Relaxed structures: Fm-3m KCl(100) on Immm CsS(011)

8 cells of KCl(100) on 5 of CsS(011), with [01-3] along [31-1]; the film is strained by −0.7% and −4.5% in the plane and +0.7% along its normal. The learned potential PET-MAD placed the film on the substrate, for up to three pairs of terminations. DFT then relaxed up to 6 Å on each side of the interface, with the rest of the substrate held and the rest of the film rigid, and the same atoms of each slab alone.

The interface (48 Cl, 40 Cs, 48 K and 40 S atoms), relaxed in r2SCAN+rVV10:
176
Lattice="-7.6976 -5.7597 0 10.2635 -11.5195 0 0 0 51.84" pbc="T T F"
Cs 2.562 -14.729 6.798
Cs -0.004 -8.969 6.798
Cs 5.128 -8.969 6.798
Cs -2.57 -3.21 6.798
Cs 2.562 -3.21 6.798
S -2.573 -11.218 7.301
S 2.559 -11.218 7.301
S 7.69 -11.218 7.301
S -5.139 -5.458 7.301
S -0.007 -5.458 7.301
S -2.573 -9.886 8.947
S 2.559 -9.886 8.947
S 7.691 -9.886 8.947
S -5.139 -4.126 8.947
S -0.007 -4.126 8.947
Cs -0.007 -12.169 9.45
Cs 5.125 -12.169 9.45
Cs -2.573 -6.41 9.45
Cs 2.559 -6.41 9.45
Cs -0.007 -0.65 9.45
Cs -2.566 -10.05 12.445
Cs 2.566 -10.05 12.445
Cs 7.698 -10.05 12.445
Cs -5.132 -4.29 12.445
Cs 0 -4.29 12.445
S 0 -12.334 12.964
S 5.132 -12.334 12.964
S -2.566 -6.574 12.964
S 2.566 -6.574 12.964
S 0 -0.814 12.964
S 2.566 -16.754 14.588
S 0 -10.994 14.588
S 5.132 -10.994 14.588
S -2.566 -5.234 14.588
S 2.566 -5.234 14.588
Cs 2.566 -13.278 15.108
Cs 7.698 -13.278 15.108
Cs -5.132 -7.518 15.108
Cs 0 -7.518 15.108
Cs 5.132 -7.518 15.108
Cs 2.566 -16.904 18.1
Cs 0 -11.144 18.1
Cs 5.132 -11.144 18.1
Cs -2.566 -5.384 18.1
Cs 2.566 -5.384 18.1
S 2.566 -13.428 18.619
S 7.698 -13.428 18.619
S -5.132 -7.668 18.619
S 0 -7.668 18.619
S 5.132 -7.668 18.619
S 2.566 -12.088 20.243
S 7.698 -12.088 20.243
S -5.132 -6.328 20.243
S 0 -6.328 20.243
S 5.132 -6.328 20.243
Cs 0 -14.372 20.763
Cs 5.132 -14.372 20.763
Cs -2.566 -8.613 20.763
Cs 2.566 -8.613 20.763
Cs 0 -2.853 20.763
Cs 2.546 -12.311 23.745
Cs 7.691 -12.294 23.742
Cs -5.173 -6.553 23.76
Cs -0.046 -6.594 23.803
Cs 5.066 -6.582 23.786
S 5.138 -14.591 24.235
S -2.685 -8.837 24.208
S 2.51 -8.841 24.24
S 7.696 -8.788 24.242
S -0.026 -3.075 24.244
S 5.115 -13.278 25.889
S -0.033 -1.781 25.918
S -0.029 -13.302 25.956
S 2.54 -7.673 26.01
S -2.632 -7.642 25.956
Cs -0.102 -9.861 26.202
Cs 5.138 -9.898 26.212
Cs -2.563 -4.066 26.248
Cs 2.548 -15.587 26.257
Cs 2.509 -4.081 26.336
K 1.881 -13.291 29.136
K 5.948 -12.792 29.131
Cl 7.791 -10.204 29.147
Cl 3.749 -10.74 29.3
K 1.51 -8.753 29.296
K 5.583 -8.071 29.271
K -0.158 -0.654 29.259
Cl 4.16 -15.354 29.361
Cl -0.35 -11.302 29.379
K -2.77 -9.547 29.39
Cl -1.047 -7.132 29.432
Cl 3.165 -6.226 29.39
Cl -5.354 -8.048 29.463
K -3.66 -5.608 29.5
Cl -1.956 -3.096 29.496
K 0.58 -4.684 29.553
K 7.83 -10.126 32.348
Cl 1.897 -13.339 32.383
Cl 6.045 -12.646 32.414
K 3.69 -10.807 32.422
Cl 5.474 -8.258 32.423
K 4.27 -15.169 32.456
K -0.447 -11.48 32.476
Cl -2.871 -9.696 32.515
Cl 1.326 -8.958 32.47
K -5.326 -7.955 32.542
K -1.112 -7.209 32.525
K 3.079 -6.445 32.496
Cl -3.569 -5.455 32.549
K -1.832 -2.922 32.544
Cl -0.051 -0.429 32.452
Cl 0.618 -4.694 32.578
Cl 4.316 -15.134 35.62
K 1.91 -13.334 35.62
K 6.08 -12.614 35.62
Cl -0.495 -11.534 35.62
Cl 3.674 -10.815 35.62
Cl 7.844 -10.095 35.62
K -2.901 -9.735 35.62
K 1.269 -9.014 35.62
K 5.439 -8.295 35.62
Cl -5.306 -7.935 35.62
Cl -1.137 -7.215 35.62
Cl 3.033 -6.495 35.62
K -3.542 -5.415 35.62
K 0.628 -4.695 35.62
Cl -1.778 -2.895 35.62
K -0.014 -0.375 35.62
K 4.316 -15.134 38.763
Cl 1.91 -13.334 38.763
Cl 6.08 -12.614 38.763
K -0.495 -11.534 38.763
K 3.674 -10.815 38.763
K 7.844 -10.095 38.763
Cl -2.901 -9.735 38.763
Cl 1.269 -9.014 38.763
Cl 5.439 -8.295 38.763
K -5.306 -7.935 38.763
K -1.137 -7.215 38.763
K 3.033 -6.495 38.763
Cl -3.542 -5.415 38.763
Cl 0.628 -4.695 38.763
K -1.778 -2.895 38.763
Cl -0.014 -0.375 38.763
Cl 4.32 -15.133 41.903
K 1.917 -13.331 41.902
K 6.087 -12.611 41.902
Cl -0.491 -11.533 41.903
Cl 3.679 -10.813 41.903
Cl 7.849 -10.094 41.903
K -2.894 -9.731 41.902
K 1.276 -9.011 41.902
K 5.445 -8.291 41.902
Cl -5.302 -7.934 41.903
Cl -1.132 -7.214 41.903
Cl 3.037 -6.494 41.903
K -3.535 -5.411 41.902
K 0.634 -4.691 41.902
Cl -1.774 -2.894 41.903
K -0.007 -0.372 41.902
K 4.317 -15.135 45.016
Cl 1.91 -13.336 45.041
Cl 6.079 -12.616 45.041
K -0.494 -11.535 45.016
K 3.675 -10.815 45.016
K 7.845 -10.095 45.016
Cl -2.901 -9.736 45.041
Cl 1.268 -9.016 45.041
Cl 5.438 -8.296 45.041
K -5.306 -7.935 45.016
K -1.136 -7.215 45.016
K 3.034 -6.495 45.016
Cl -3.543 -5.416 45.041
Cl 0.627 -4.696 45.041
K -1.777 -2.896 45.016
Cl -0.015 -0.376 45.041

The strained slab of Fm-3m KCl(100) alone (48 Cl and 48 K atoms), relaxed in r2SCAN+rVV10:
96
Lattice="-7.6976 -5.7597 0 10.2635 -11.5195 0 0 0 28.8" pbc="T T F"
Cl 4.318 -15.139 6.556
K 1.916 -13.336 6.575
K 6.085 -12.618 6.577
Cl -0.493 -11.541 6.555
Cl 3.676 -10.818 6.551
Cl 7.844 -10.102 6.553
K -2.9 -9.74 6.574
K 1.272 -9.018 6.588
K 5.44 -8.3 6.575
Cl -5.308 -7.94 6.553
Cl -1.137 -7.222 6.561
Cl 3.034 -6.499 6.555
K -3.542 -5.422 6.589
K 0.629 -4.7 6.578
Cl -1.778 -2.902 6.557
K -0.014 -0.38 6.58
K 4.32 -15.138 9.694
Cl 1.909 -13.344 9.69
Cl 6.079 -12.62 9.692
K -0.495 -11.545 9.688
K 3.67 -10.823 9.688
K 7.842 -10.099 9.688
Cl -2.903 -9.742 9.69
Cl 1.267 -9.023 9.691
Cl 5.435 -8.304 9.69
K -5.311 -7.943 9.689
K -1.133 -7.22 9.685
K 3.034 -6.499 9.689
Cl -3.543 -5.424 9.697
Cl 0.627 -4.701 9.692
K -1.779 -2.899 9.69
Cl -0.017 -0.379 9.693
Cl 4.314 -15.138 12.828
K 1.909 -13.338 12.828
K 6.078 -12.618 12.828
Cl -0.497 -11.538 12.828
Cl 3.673 -10.818 12.828
Cl 7.842 -10.098 12.828
K -2.902 -9.738 12.828
K 1.267 -9.018 12.828
K 5.437 -8.298 12.828
Cl -5.308 -7.938 12.828
Cl -1.138 -7.218 12.828
Cl 3.031 -6.498 12.828
K -3.544 -5.418 12.828
K 0.626 -4.698 12.828
Cl -1.78 -2.898 12.828
K -0.016 -0.378 12.828
K 4.314 -15.138 15.971
Cl 1.909 -13.338 15.971
Cl 6.078 -12.618 15.971
K -0.497 -11.538 15.971
K 3.673 -10.818 15.971
K 7.842 -10.098 15.971
Cl -2.902 -9.738 15.971
Cl 1.267 -9.018 15.971
Cl 5.437 -8.298 15.971
K -5.308 -7.938 15.971
K -1.138 -7.218 15.971
K 3.031 -6.498 15.971
Cl -3.544 -5.418 15.971
Cl 0.626 -4.698 15.971
K -1.78 -2.898 15.971
Cl -0.016 -0.378 15.971
Cl 4.319 -15.137 19.111
K 1.915 -13.334 19.11
K 6.085 -12.614 19.11
Cl -0.492 -11.537 19.111
Cl 3.677 -10.817 19.111
Cl 7.847 -10.097 19.111
K -2.896 -9.735 19.11
K 1.274 -9.015 19.11
K 5.444 -8.295 19.11
Cl -5.303 -7.937 19.111
Cl -1.134 -7.217 19.111
Cl 3.036 -6.497 19.111
K -3.537 -5.415 19.11
K 0.633 -4.695 19.11
Cl -1.775 -2.897 19.111
K -0.009 -0.375 19.11
K 4.315 -15.139 22.224
Cl 1.908 -13.339 22.249
Cl 6.077 -12.619 22.249
K -0.496 -11.539 22.224
K 3.673 -10.819 22.224
K 7.843 -10.099 22.224
Cl -2.903 -9.739 22.249
Cl 1.266 -9.019 22.249
Cl 5.436 -8.299 22.249
K -5.307 -7.939 22.224
K -1.138 -7.219 22.224
K 3.032 -6.499 22.224
Cl -3.545 -5.419 22.249
Cl 0.625 -4.699 22.249
K -1.779 -2.899 22.224
Cl -0.017 -0.38 22.249
